Relaxed structures from a DFT study of an adlayer of N(CH3)2 on Si-terminated PtSi(011) (axes b < a < c)

They can include metastable forms and reference structures, such as a clean host or a free molecule. Learned potentials proposed many of the starting structures, and made any amorphous part.

A slab (C10H30N5Pt48Si48), relaxed in rev-vdW-DF2 with the first 48 atoms held:
141
Lattice="13.2958 0 0 -5.9615 11.8844 0 0 0 25" pbc="T T F"
Si 6.135 1.099 6
Si 12.101 1.52 6
Si 1.321 4.07 6
Si 7.286 4.491 6
Si -3.494 7.041 6
Si 2.472 7.462 6
Si 4.988 10.012 6
Si -2.342 10.433 6
Pt 3.877 0.831 6.859
Pt 8.06 2.352 6.859
Pt -0.938 3.802 6.859
Pt 3.245 5.323 6.859
Pt 7.544 6.773 6.859
Pt -1.569 8.294 6.859
Pt 2.729 9.744 6.859
Pt 6.912 11.265 6.859
Pt 10.164 0.376 7.21
Pt 1.167 1.826 7.21
Pt 5.35 3.347 7.21
Pt 9.648 4.797 7.21
Pt 0.535 6.318 7.21
Pt 4.834 7.768 7.21
Pt -4.279 9.289 7.21
Pt 0.019 10.739 7.21
Si 7.906 0.108 8.069
Si 10.422 2.658 8.069
Si 3.091 3.079 8.069
Si 5.607 5.629 8.069
Si -1.723 6.051 8.069
Si 0.793 8.601 8.069
Si 6.758 9.022 8.069
Si -4.021 11.572 8.069
Si 4.608 0.151 9.099
Si 7.124 2.701 9.099
Si -0.206 3.122 9.099
Si 2.31 5.672 9.099
Si 8.275 6.093 9.099
Si -2.505 8.643 9.099
Si 3.461 9.065 9.099
Si 5.977 11.615 9.099
Pt 0.567 0.984 9.958
Pt 4.866 2.433 9.958
Pt 9.049 3.955 9.958
Pt 0.051 5.405 9.958
Pt 4.234 6.926 9.958
Pt 8.533 8.376 9.958
Pt -0.58 9.897 9.958
Pt 3.719 11.347 9.958
Pt 6.362 4.929 10.247
Pt 6.946 0.465 10.271
Pt 11.178 1.954 10.254
Pt 2.131 3.445 10.271
Pt -2.683 6.413 10.269
Pt 1.55 7.896 10.258
Pt 5.797 9.379 10.261
Pt -3.261 10.874 10.285
Si 2.862 1.298 11.07
Si 8.936 1.647 11.103
Si -1.975 4.263 11.096
Si 4.132 4.615 11.113
Si 6.511 7.234 11.087
Si -0.691 7.592 11.107
Si 1.693 10.2 11.102
Si 7.792 10.557 11.084
Si -0.434 1.201 12.284
Si 5.557 1.616 12.292
Si 8.096 4.179 12.29
Si 0.728 4.57 12.279
Si 3.248 7.134 12.285
Si 9.224 7.58 12.303
Si -1.552 10.125 12.29
Si 4.394 10.505 12.28
Pt 10.518 0.93 13.02
Pt 1.546 2.378 13.048
Pt 5.745 3.923 13.015
Pt 0.896 6.864 13.02
Pt 3.606 0.416 13.15
Pt 10.059 5.392 13.123
Pt 7.275 6.347 13.143
Pt 5.234 8.331 13.091
Pt -3.921 9.882 13.104
Pt 0.433 11.317 13.113
Pt 7.847 1.907 13.209
Pt -1.248 3.375 13.169
Pt 3.037 4.839 13.22
Pt -1.782 7.865 13.212
Pt 2.433 9.304 13.17
Pt 6.694 10.812 13.169
Si 1.351 0.172 14.145
Si 3.787 2.687 14.144
Si -0.985 5.709 14.138
Si 4.996 6.069 14.086
Si 7.481 8.681 14.129
Si 2.688 11.64 14.135
Si 9.774 3.114 14.152
Si 0.154 9.058 14.156
H 11.005 0.009 15.72
H 4.954 0.617 15.724
H 0.008 2.163 15.694
N 1.104 0.366 15.842
N 4.076 2.531 15.845
N -0.712 5.528 15.834
H 1.327 6.052 15.752
H -3.617 7.913 15.769
N 7.631 8.418 15.834
N 2.983 11.458 15.828
H 10.6 4.924 16.22
H 5.598 8.841 16.192
H 1.005 10.855 16.242
H 3.245 4.41 16.308
H -3.755 10.511 16.274
C 4.937 1.491 16.39
C 8.808 7.802 16.431
C 0.466 1.517 16.456
H 5.98 1.848 16.512
C 0.537 5.865 16.494
C 4.241 11.807 16.466
H 8.649 6.721 16.612
C 3.945 3.677 16.731
C 6.444 8.323 16.667
C -1.762 5.139 16.758
H 6.143 7.269 16.842
C 1.938 11.096 16.77
C -4.305 11.306 16.797
H 4.916 4.187 16.898
H 10.126 0.89 17.003
H 1.205 2.121 17.018
H 0.426 6.775 17.116
H -0.322 1.193 17.163
H 0.858 5.037 17.154
H 4.524 11.03 17.201
H -1.474 4.234 17.328
H 4.563 1.172 17.38
H 9.039 8.282 17.4
H 2.235 10.213 17.366
H -5.101 10.838 17.406
H 7.695 0.045 17.469
H -1.962 5.951 17.484
H -3.605 11.822 17.481
H 3.559 3.348 17.713
H 6.637 8.79 17.651

A slab (C10H30N5Pt48Si48), relaxed in rev-vdW-DF2 with the first 48 atoms held:
141
Lattice="13.2958 0 0 -5.9615 11.8844 0 0 0 25" pbc="T T F"
Si 6.135 1.099 6
Si 12.101 1.52 6
Si 1.321 4.07 6
Si 7.286 4.491 6
Si -3.494 7.041 6
Si 2.472 7.462 6
Si 4.988 10.012 6
Si -2.342 10.433 6
Pt 3.877 0.831 6.859
Pt 8.06 2.352 6.859
Pt -0.938 3.802 6.859
Pt 3.245 5.323 6.859
Pt 7.544 6.773 6.859
Pt -1.569 8.294 6.859
Pt 2.729 9.744 6.859
Pt 6.912 11.265 6.859
Pt 10.164 0.376 7.21
Pt 1.167 1.826 7.21
Pt 5.35 3.347 7.21
Pt 9.648 4.797 7.21
Pt 0.535 6.318 7.21
Pt 4.834 7.768 7.21
Pt -4.279 9.289 7.21
Pt 0.019 10.739 7.21
Si 7.906 0.108 8.069
Si 10.422 2.658 8.069
Si 3.091 3.079 8.069
Si 5.607 5.629 8.069
Si -1.723 6.051 8.069
Si 0.793 8.601 8.069
Si 6.758 9.022 8.069
Si -4.021 11.572 8.069
Si 4.608 0.151 9.099
Si 7.124 2.701 9.099
Si -0.206 3.122 9.099
Si 2.31 5.672 9.099
Si 8.275 6.093 9.099
Si -2.505 8.643 9.099
Si 3.461 9.065 9.099
Si 5.977 11.615 9.099
Pt 0.567 0.984 9.958
Pt 4.866 2.433 9.958
Pt 9.049 3.955 9.958
Pt 0.051 5.405 9.958
Pt 4.234 6.926 9.958
Pt 8.533 8.376 9.958
Pt -0.58 9.897 9.958
Pt 3.719 11.347 9.958
Pt 1.545 7.899 10.248
Pt 6.945 0.468 10.274
Pt 11.185 1.962 10.282
Pt 2.126 3.444 10.283
Pt 6.361 4.934 10.256
Pt -2.689 6.41 10.263
Pt 5.799 9.376 10.254
Pt -3.262 10.876 10.277
Si 2.856 1.299 11.067
Si 8.937 1.654 11.064
Si -1.96 4.272 11.106
Si 4.131 4.612 11.119
Si 6.515 7.236 11.119
Si -0.695 7.585 11.099
Si 1.689 10.204 11.092
Si 7.795 10.542 11.099
Si -0.462 1.202 12.29
Si 5.539 1.626 12.277
Si 8.053 4.193 12.302
Si 0.707 4.569 12.298
Si 3.236 7.129 12.276
Si 9.193 7.58 12.297
Si -1.571 10.123 12.288
Si 4.371 10.538 12.286
Pt 0.899 6.878 12.995
Pt 5.195 8.357 13.039
Pt 3.601 0.428 13.148
Pt 10.502 0.948 13.062
Pt 1.52 2.36 13.07
Pt 5.717 3.932 13.05
Pt 10.025 5.378 13.078
Pt -3.919 9.891 13.098
Pt 0.413 11.316 13.116
Pt 7.839 1.901 13.15
Pt -1.255 3.396 13.216
Pt 3.018 4.836 13.219
Pt 7.242 6.356 13.207
Pt -1.802 7.849 13.193
Pt 2.418 9.308 13.152
Pt 6.682 10.794 13.172
Si 1.345 0.152 14.144
Si -1.026 5.708 14.13
Si 4.956 6.101 14.142
Si 7.466 8.638 14.144
Si 0.147 9.04 14.11
Si 2.659 11.654 14.144
Si 3.78 2.688 14.156
Si 9.777 3.095 14.166
H 7.343 3.128 15.648
H 0.987 4.499 15.719
H 4.399 0.436 15.782
H 0.388 2.22 15.804
N -0.739 5.704 15.838
N 2.935 11.445 15.839
H 4.995 11.877 15.754
N 1.114 0.251 15.853
N 4.013 2.509 15.861
N 9.442 3.188 15.856
H -4.165 10.168 16.184
H 0.914 11.01 16.248
H 3.637 4.543 16.279
H -2.397 6.935 16.263
C 8.109 3.19 16.434
H 11.48 3.318 16.362
C 0.488 5.183 16.419
C 4.266 11.397 16.424
C 4.462 1.277 16.488
C 0.582 1.419 16.53
H 4.596 10.353 16.603
H 1.2 5.998 16.66
C -1.427 6.653 16.698
C 1.902 10.933 16.724
C -4.651 10.992 16.728
H 5.512 1.361 16.832
C 10.495 3.305 16.848
C 4.028 3.643 16.771
H -0.835 7.582 16.839
H 7.936 4.118 17.013
H 2.077 9.872 16.991
H -0.365 1.178 17.051
H 7.978 2.327 17.115
H 5.052 3.866 17.132
H 7.685 10.621 17.137
H 1.3 1.797 17.284
H 10.233 0.045 17.393
H 3.834 1.043 17.369
H 10.387 4.236 17.435
H 0.267 4.633 17.354
H 10.458 2.453 17.553
H -4.002 11.272 17.579
H 3.396 3.428 17.654
H -1.601 6.204 17.693
H 1.882 11.522 17.66

A slab (C12H36N6Pt48Si48), relaxed in rev-vdW-DF2 with the first 48 atoms held:
150
Lattice="13.2958 0 0 -5.9615 11.8844 0 0 0 25" pbc="T T F"
Si 6.135 1.099 6
Si 12.101 1.52 6
Si 1.321 4.07 6
Si 7.286 4.491 6
Si -3.494 7.041 6
Si 2.472 7.462 6
Si 4.988 10.012 6
Si -2.342 10.433 6
Pt 3.877 0.831 6.859
Pt 8.06 2.352 6.859
Pt -0.938 3.802 6.859
Pt 3.245 5.323 6.859
Pt 7.544 6.773 6.859
Pt -1.569 8.294 6.859
Pt 2.729 9.744 6.859
Pt 6.912 11.265 6.859
Pt 10.164 0.376 7.21
Pt 1.167 1.826 7.21
Pt 5.35 3.347 7.21
Pt 9.648 4.797 7.21
Pt 0.535 6.318 7.21
Pt 4.834 7.768 7.21
Pt -4.279 9.289 7.21
Pt 0.019 10.739 7.21
Si 7.906 0.108 8.069
Si 10.422 2.658 8.069
Si 3.091 3.079 8.069
Si 5.607 5.629 8.069
Si -1.723 6.051 8.069
Si 0.793 8.601 8.069
Si 6.758 9.022 8.069
Si -4.021 11.572 8.069
Si 4.608 0.151 9.099
Si 7.124 2.701 9.099
Si -0.206 3.122 9.099
Si 2.31 5.672 9.099
Si 8.275 6.093 9.099
Si -2.505 8.643 9.099
Si 3.461 9.065 9.099
Si 5.977 11.615 9.099
Pt 0.567 0.984 9.958
Pt 4.866 2.433 9.958
Pt 9.049 3.955 9.958
Pt 0.051 5.405 9.958
Pt 4.234 6.926 9.958
Pt 8.533 8.376 9.958
Pt -0.58 9.897 9.958
Pt 3.719 11.347 9.958
Pt 6.942 0.461 10.246
Pt 6.359 4.927 10.246
Pt 11.182 1.957 10.263
Pt 2.124 3.45 10.274
Pt -2.686 6.412 10.294
Pt 1.554 7.9 10.272
Pt 5.792 9.384 10.264
Pt -3.274 10.871 10.294
Si 2.853 1.301 11.064
Si 8.944 1.626 11.077
Si -1.958 4.265 11.09
Si 4.125 4.619 11.113
Si 6.503 7.238 11.087
Si -0.693 7.595 11.078
Si 1.704 10.21 11.11
Si 7.78 10.557 11.093
Si -0.461 1.213 12.286
Si 5.51 1.628 12.281
Si 8.062 4.178 12.297
Si 0.713 4.589 12.285
Si 3.231 7.141 12.283
Si 9.192 7.577 12.306
Si -1.614 10.114 12.288
Si 4.368 10.546 12.283
Pt 1.53 2.386 13.046
Pt 5.72 3.927 13.031
Pt 0.885 6.88 13.038
Pt 0.367 11.307 13.023
Pt 10.506 0.971 13.09
Pt 7.813 1.873 13.136
Pt 10.028 5.365 13.142
Pt 5.202 8.348 13.074
Pt -3.961 9.874 13.136
Pt 3.565 0.417 13.155
Pt -1.236 3.398 13.177
Pt 3.026 4.849 13.22
Pt 7.246 6.351 13.154
Pt -1.794 7.85 13.179
Pt 2.426 9.318 13.204
Pt 6.668 10.829 13.172
Si 3.766 2.695 14.148
Si 9.797 3.111 14.127
Si 4.967 6.091 14.108
Si 7.425 8.686 14.134
Si 0.18 9.023 14.146
Si 2.637 11.608 14.1
Si 1.311 0.195 14.156
Si -0.99 5.727 14.163
H 4.604 0.481 15.721
H 0.248 2.361 15.689
H 8.045 4.676 15.72
H 1.402 5.856 15.706
N 4.055 2.512 15.847
N 9.424 3.087 15.821
H -3.818 7.669 15.802
N 7.51 8.418 15.844
H -2.095 9.248 15.787
N 1.077 0.428 15.852
N -0.682 5.599 15.859
N 0.003 9.161 15.861
H 10.688 1.444 16.193
H 5.52 9.04 16.157
H 2.077 9.111 16.234
H 3.523 4.497 16.31
H 10.575 5.385 16.314
H -4.108 10.418 16.311
C 4.701 1.335 16.406
C 8.344 3.865 16.4
C 0.568 1.644 16.459
C 0.636 5.646 16.465
C 8.633 7.771 16.498
C -1.279 9.319 16.52
H 5.784 1.504 16.584
H 7.451 3.237 16.591
C 9.851 1.981 16.66
C 6.307 8.458 16.659
C 1.14 9.393 16.735
H 9.031 1.251 16.827
C 4.059 3.647 16.754
C -1.747 5.361 16.816
C -4.543 11.287 16.819
H 8.358 6.761 16.854
H 5.908 7.44 16.852
H 5.088 3.981 16.997
H 0.881 4.683 16.956
H -1.352 10.303 17.024
H 1.219 10.459 17.035
H -0.295 1.419 17.115
H 1.35 2.128 17.077
H 0.68 6.44 17.233
H -1.636 4.377 17.312
H -1.429 8.534 17.288
H 4.233 1.069 17.373
H 8.66 4.307 17.365
H 8.966 8.356 17.378
H -5.434 10.952 17.384
H -3.805 11.676 17.547
H 10.177 2.359 17.647
H -1.734 6.141 17.602
H 6.529 8.929 17.635
H 3.557 3.375 17.702
H 1.039 8.788 17.655

A slab (C12H36N6Pt48Si48), relaxed in rev-vdW-DF2 with the first 48 atoms held:
150
Lattice="13.2958 0 0 -5.9615 11.8844 0 0 0 25" pbc="T T F"
Si 6.135 1.099 6
Si 12.101 1.52 6
Si 1.321 4.07 6
Si 7.286 4.491 6
Si -3.494 7.041 6
Si 2.472 7.462 6
Si 4.988 10.012 6
Si -2.342 10.433 6
Pt 3.877 0.831 6.859
Pt 8.06 2.352 6.859
Pt -0.938 3.802 6.859
Pt 3.245 5.323 6.859
Pt 7.544 6.773 6.859
Pt -1.569 8.294 6.859
Pt 2.729 9.744 6.859
Pt 6.912 11.265 6.859
Pt 10.164 0.376 7.21
Pt 1.167 1.826 7.21
Pt 5.35 3.347 7.21
Pt 9.648 4.797 7.21
Pt 0.535 6.318 7.21
Pt 4.834 7.768 7.21
Pt -4.279 9.289 7.21
Pt 0.019 10.739 7.21
Si 7.906 0.108 8.069
Si 10.422 2.658 8.069
Si 3.091 3.079 8.069
Si 5.607 5.629 8.069
Si -1.723 6.051 8.069
Si 0.793 8.601 8.069
Si 6.758 9.022 8.069
Si -4.021 11.572 8.069
Si 4.608 0.151 9.099
Si 7.124 2.701 9.099
Si -0.206 3.122 9.099
Si 2.31 5.672 9.099
Si 8.275 6.093 9.099
Si -2.505 8.643 9.099
Si 3.461 9.065 9.099
Si 5.977 11.615 9.099
Pt 0.567 0.984 9.958
Pt 4.866 2.433 9.958
Pt 9.049 3.955 9.958
Pt 0.051 5.405 9.958
Pt 4.234 6.926 9.958
Pt 8.533 8.376 9.958
Pt -0.58 9.897 9.958
Pt 3.719 11.347 9.958
Pt 6.36 4.927 10.245
Pt 1.544 7.892 10.246
Pt 6.941 0.467 10.269
Pt 11.176 1.956 10.295
Pt 2.128 3.437 10.265
Pt -2.687 6.417 10.274
Pt 5.8 9.386 10.278
Pt -3.259 10.874 10.287
Si 2.854 1.298 11.097
Si 8.934 1.639 11.092
Si -1.952 4.269 11.068
Si 4.124 4.61 11.104
Si 6.508 7.234 11.091
Si -0.684 7.586 11.114
Si 1.693 10.204 11.075
Si 7.793 10.566 11.077
Si -0.44 1.205 12.297
Si 5.532 1.605 12.291
Si 8.052 4.155 12.283
Si 0.724 4.578 12.291
Si 3.267 7.132 12.286
Si 9.21 7.559 12.284
Si -1.578 10.108 12.283
Si 4.392 10.54 12.295
Pt 5.724 3.919 13.007
Pt 0.913 6.876 13.031
Pt 10.503 0.948 13.144
Pt 1.54 2.384 13.069
Pt 10.018 5.35 13.05
Pt 5.244 8.349 13.12
Pt 2.444 9.293 13.119
Pt -3.921 9.847 13.065
Pt 0.402 11.301 13.1
Pt 3.585 0.414 13.193
Pt 7.838 1.881 13.185
Pt -1.24 3.386 13.164
Pt 3.023 4.851 13.209
Pt 7.255 6.346 13.156
Pt -1.783 7.813 13.222
Pt 6.702 10.827 13.175
Si 3.785 2.71 14.135
Si 4.976 6.068 14.094
Si 0.169 9.04 14.079
Si 2.647 11.608 14.133
Si 1.339 0.117 14.166
Si 9.805 3.147 14.162
Si -1.039 5.657 14.153
Si 7.492 8.688 14.151
H 5.452 1.08 15.691
H 8.928 5.394 15.668
H 4.865 10.706 15.663
H 12.351 0.63 15.774
N 4.107 2.681 15.839
H -0.417 3.418 15.77
H -3.516 9.016 15.812
N 2.818 11.196 15.811
N 1.117 0.228 15.875
N 9.532 3.387 15.855
N -0.804 5.488 15.858
N 7.744 8.477 15.852
H 5.737 7.95 16.218
H 0.761 11.414 16.202
H 10.11 1.427 16.344
H 2.846 4.311 16.269
H -1.13 7.53 16.268
H -2.806 11.766 16.272
C 5.211 1.905 16.374
C 8.993 4.605 16.43
C 4.029 10.618 16.369
C -0.157 0.469 16.523
H 6.127 2.522 16.497
C -0.392 4.248 16.491
C -4.241 8.529 16.479
H 3.883 9.542 16.592
C 3.71 3.784 16.696
H 9.431 7.515 16.718
C 6.709 7.962 16.731
C 1.668 11.021 16.677
C 2.236 0.174 16.799
C 9.663 2.309 16.818
H 7.979 4.437 16.846
H 4.527 4.527 16.821
C -0.747 6.625 16.76
H 0.638 4.325 16.891
H 1.493 9.949 16.905
H 0.289 6.827 17.098
H 6.932 6.931 17.069
H -0.104 1.364 17.172
H 8.681 2.016 17.238
H 6.887 11.492 17.157
H 2.409 1.157 17.277
H -1.066 4.002 17.334
H 9.644 4.963 17.252
H 4.304 11.127 17.314
H 4.946 1.482 17.362
H -4.296 9.1 17.424
H 6.62 8.603 17.629
H -3.924 11.317 17.596
H 1.824 11.552 17.636
H 10.31 2.626 17.658
H 3.438 3.404 17.7
H -1.367 6.429 17.656

A slab (C12H36N6Pt48Si48), relaxed in rev-vdW-DF2 with the first 48 atoms held:
150
Lattice="13.2958 0 0 -5.9615 11.8844 0 0 0 25" pbc="T T F"
Si 6.135 1.099 6
Si 12.101 1.52 6
Si 1.321 4.07 6
Si 7.286 4.491 6
Si -3.494 7.041 6
Si 2.472 7.462 6
Si 4.988 10.012 6
Si -2.342 10.433 6
Pt 3.877 0.831 6.859
Pt 8.06 2.352 6.859
Pt -0.938 3.802 6.859
Pt 3.245 5.323 6.859
Pt 7.544 6.773 6.859
Pt -1.569 8.294 6.859
Pt 2.729 9.744 6.859
Pt 6.912 11.265 6.859
Pt 10.164 0.376 7.21
Pt 1.167 1.826 7.21
Pt 5.35 3.347 7.21
Pt 9.648 4.797 7.21
Pt 0.535 6.318 7.21
Pt 4.834 7.768 7.21
Pt -4.279 9.289 7.21
Pt 0.019 10.739 7.21
Si 7.906 0.108 8.069
Si 10.422 2.658 8.069
Si 3.091 3.079 8.069
Si 5.607 5.629 8.069
Si -1.723 6.051 8.069
Si 0.793 8.601 8.069
Si 6.758 9.022 8.069
Si -4.021 11.572 8.069
Si 4.608 0.151 9.099
Si 7.124 2.701 9.099
Si -0.206 3.122 9.099
Si 2.31 5.672 9.099
Si 8.275 6.093 9.099
Si -2.505 8.643 9.099
Si 3.461 9.065 9.099
Si 5.977 11.615 9.099
Pt 0.567 0.984 9.958
Pt 4.866 2.433 9.958
Pt 9.049 3.955 9.958
Pt 0.051 5.405 9.958
Pt 4.234 6.926 9.958
Pt 8.533 8.376 9.958
Pt -0.58 9.897 9.958
Pt 3.719 11.347 9.958
Pt 6.359 4.926 10.245
Pt 1.545 7.899 10.243
Pt 6.946 0.464 10.277
Pt 11.187 1.962 10.287
Pt 2.126 3.442 10.278
Pt -2.687 6.408 10.27
Pt 5.793 9.382 10.261
Pt -3.263 10.87 10.291
Si 2.856 1.297 11.071
Si 8.941 1.648 11.061
Si -1.958 4.271 11.11
Si 4.128 4.612 11.109
Si 6.509 7.235 11.081
Si -0.692 7.584 11.108
Si 1.694 10.199 11.095
Si 7.787 10.559 11.085
Si -0.455 1.203 12.292
Si 5.532 1.601 12.277
Si 8.075 4.174 12.291
Si 0.712 4.571 12.294
Si 3.261 7.123 12.282
Si 9.212 7.563 12.303
Si -1.571 10.105 12.288
Si 4.389 10.528 12.288
Pt 5.728 3.904 13.021
Pt 0.929 6.883 12.982
Pt 10.504 0.947 13.071
Pt 7.839 1.892 13.148
Pt 1.524 2.363 13.064
Pt 10.032 5.37 13.105
Pt 7.248 6.336 13.14
Pt 5.223 8.338 13.094
Pt -3.932 9.857 13.109
Pt 0.421 11.301 13.109
Pt 3.59 0.402 13.15
Pt -1.25 3.397 13.225
Pt 3.03 4.821 13.219
Pt -1.782 7.831 13.222
Pt 2.449 9.308 13.161
Pt 6.687 10.811 13.168
Si -0.993 5.696 14.145
Si 4.977 6.062 14.085
Si 7.457 8.67 14.128
Si 0.173 9.032 14.095
Si 2.666 11.65 14.146
Si 1.344 0.148 14.151
Si 3.781 2.668 14.152
Si 9.778 3.085 14.176
H 0.899 4.16 15.605
H 7.347 2.918 15.651
H -3.64 8.008 15.742
H 10.886 0.187 15.789
H 4.477 0.434 15.787
H -0.091 1.999 15.755
N -0.563 5.668 15.827
N 7.595 8.365 15.831
N 1.11 0.277 15.857
N 4.05 2.5 15.855
N 9.427 3.19 15.867
N 2.904 11.488 15.851
H 5.537 8.636 16.185
H -3.698 10.448 16.25
H 0.922 10.871 16.219
H 3.631 4.522 16.276
C 0.584 4.928 16.324
H -1.85 7.249 16.349
C 8.087 3.175 16.423
H 11.438 3.526 16.388
C 8.802 7.793 16.399
C 0.373 1.344 16.506
C 4.61 1.298 16.454
H 1.446 5.604 16.498
H 8.725 6.692 16.51
C 4.191 11.668 16.5
H 5.694 1.41 16.657
C -0.97 6.724 16.735
C 6.415 8.171 16.655
C 1.888 10.95 16.738
C 10.441 3.536 16.846
C 4.09 3.644 16.75
H 7.816 4.167 16.841
H 6.188 7.095 16.807
C -4.339 11.166 16.78
H -0.163 7.474 16.874
H 4.577 10.708 16.895
H 5.128 3.913 17.033
H 1.045 1.959 17.137
H 2.164 9.945 17.113
H -0.424 0.933 17.154
H 8.014 2.429 17.239
H 10.059 0.486 17.35
H 0.337 4.435 17.285
H 10.269 4.545 17.268
H -5.16 10.608 17.268
H 4.106 1.084 17.415
H 9.003 8.227 17.397
H 6.571 8.629 17.65
H 1.755 11.616 17.612
H -3.737 11.655 17.569
H 10.427 2.811 17.683
H 3.533 3.418 17.679
H -1.215 6.299 17.727

A slab (C12H36N6Pt48Si48), relaxed in rev-vdW-DF2 with the first 48 atoms held:
150
Lattice="13.2958 0 0 -5.9615 11.8844 0 0 0 25" pbc="T T F"
Si 6.135 1.099 6
Si 12.101 1.52 6
Si 1.321 4.07 6
Si 7.286 4.491 6
Si -3.494 7.041 6
Si 2.472 7.462 6
Si 4.988 10.012 6
Si -2.342 10.433 6
Pt 3.877 0.831 6.859
Pt 8.06 2.352 6.859
Pt -0.938 3.802 6.859
Pt 3.245 5.323 6.859
Pt 7.544 6.773 6.859
Pt -1.569 8.294 6.859
Pt 2.729 9.744 6.859
Pt 6.912 11.265 6.859
Pt 10.164 0.376 7.21
Pt 1.167 1.826 7.21
Pt 5.35 3.347 7.21
Pt 9.648 4.797 7.21
Pt 0.535 6.318 7.21
Pt 4.834 7.768 7.21
Pt -4.279 9.289 7.21
Pt 0.019 10.739 7.21
Si 7.906 0.108 8.069
Si 10.422 2.658 8.069
Si 3.091 3.079 8.069
Si 5.607 5.629 8.069
Si -1.723 6.051 8.069
Si 0.793 8.601 8.069
Si 6.758 9.022 8.069
Si -4.021 11.572 8.069
Si 4.608 0.151 9.099
Si 7.124 2.701 9.099
Si -0.206 3.122 9.099
Si 2.31 5.672 9.099
Si 8.275 6.093 9.099
Si -2.505 8.643 9.099
Si 3.461 9.065 9.099
Si 5.977 11.615 9.099
Pt 0.567 0.984 9.958
Pt 4.866 2.433 9.958
Pt 9.049 3.955 9.958
Pt 0.051 5.405 9.958
Pt 4.234 6.926 9.958
Pt 8.533 8.376 9.958
Pt -0.58 9.897 9.958
Pt 3.719 11.347 9.958
Pt 1.547 7.896 10.242
Pt 6.942 0.47 10.264
Pt 11.178 1.958 10.291
Pt 2.127 3.437 10.267
Pt 6.366 4.923 10.277
Pt -2.686 6.414 10.268
Pt 5.795 9.382 10.278
Pt -3.265 10.87 10.251
Si 2.838 1.293 11.093
Si 8.934 1.645 11.093
Si -1.955 4.268 11.069
Si 4.125 4.61 11.078
Si 6.521 7.234 11.09
Si -0.684 7.585 11.103
Si 1.693 10.207 11.082
Si 7.789 10.563 11.103
Si -0.422 1.204 12.289
Si 5.536 1.616 12.298
Si 8.022 4.177 12.29
Si 0.725 4.579 12.283
Si 3.263 7.139 12.294
Si 9.194 7.543 12.277
Si -1.555 10.102 12.276
Si 4.402 10.548 12.3
Pt 10.017 5.349 13.033
Pt 0.916 6.886 13.02
Pt -3.913 9.842 12.994
Pt 3.583 0.378 13.142
Pt 10.511 0.965 13.113
Pt 1.562 2.388 13.102
Pt 5.684 3.916 13.101
Pt 5.226 8.341 13.12
Pt 2.449 9.312 13.137
Pt 0.422 11.311 13.102
Pt 7.837 1.908 13.184
Pt -1.218 3.386 13.154
Pt 3.02 4.856 13.159
Pt 7.235 6.36 13.182
Pt -1.788 7.807 13.204
Pt 6.692 10.82 13.209
Si 1.309 0.127 14.14
Si 3.804 2.715 14.139
Si 9.823 3.163 14.148
Si -1.042 5.661 14.145
Si 4.979 6.09 14.148
Si 7.51 8.679 14.135
Si 0.165 9.038 14.079
Si 2.666 11.647 14.135
H 3.078 7.633 15.626
H -3.331 8.656 15.627
H 6.104 2.146 15.727
H 8.643 5.268 15.699
H 4.977 11.153 15.731
N 4.013 2.425 15.839
N 9.594 3.388 15.845
H -0.219 3.492 15.791
N 4.615 6.202 15.838
N 7.871 8.538 15.823
N 2.874 11.321 15.826
N -0.8 5.516 15.855
H 1.943 2.485 16.216
H 0.8 11.276 16.185
H 10.578 1.589 16.296
H 6.03 4.728 16.328
H -1.343 7.51 16.267
C 5.261 1.937 16.403
C 3.48 6.933 16.373
H 5.854 8.293 16.353
C -4.111 8.781 16.391
C 4.142 10.903 16.401
C -0.146 4.366 16.454
C 9.029 4.575 16.461
H 5.213 0.845 16.573
H 0.929 4.566 16.646
H 4.155 9.812 16.572
C 2.871 2.147 16.694
H 2.663 6.246 16.672
C -0.811 6.672 16.736
C 1.742 11.008 16.681
C 10.004 2.377 16.801
C 5.227 5.308 16.803
C 6.815 8.538 16.82
H -4.027 9.813 16.794
H 2.773 1.063 16.906
H 1.702 9.928 16.928
H 0.214 7.013 16.985
H 8.202 4.301 17.143
H 9.797 5.112 17.052
H 4.485 4.599 17.214
H -3.922 8.072 17.218
H 9.135 1.912 17.305
H 3.78 7.508 17.271
H 6.733 9.527 17.314
H 5.46 2.422 17.377
H -0.622 4.116 17.421
H 4.307 11.401 17.376
H 10.649 2.83 17.578
H 5.659 5.884 17.644
H 7.026 7.787 17.603
H 1.814 11.572 17.631
H 2.982 2.674 17.661
H -1.323 6.419 17.683
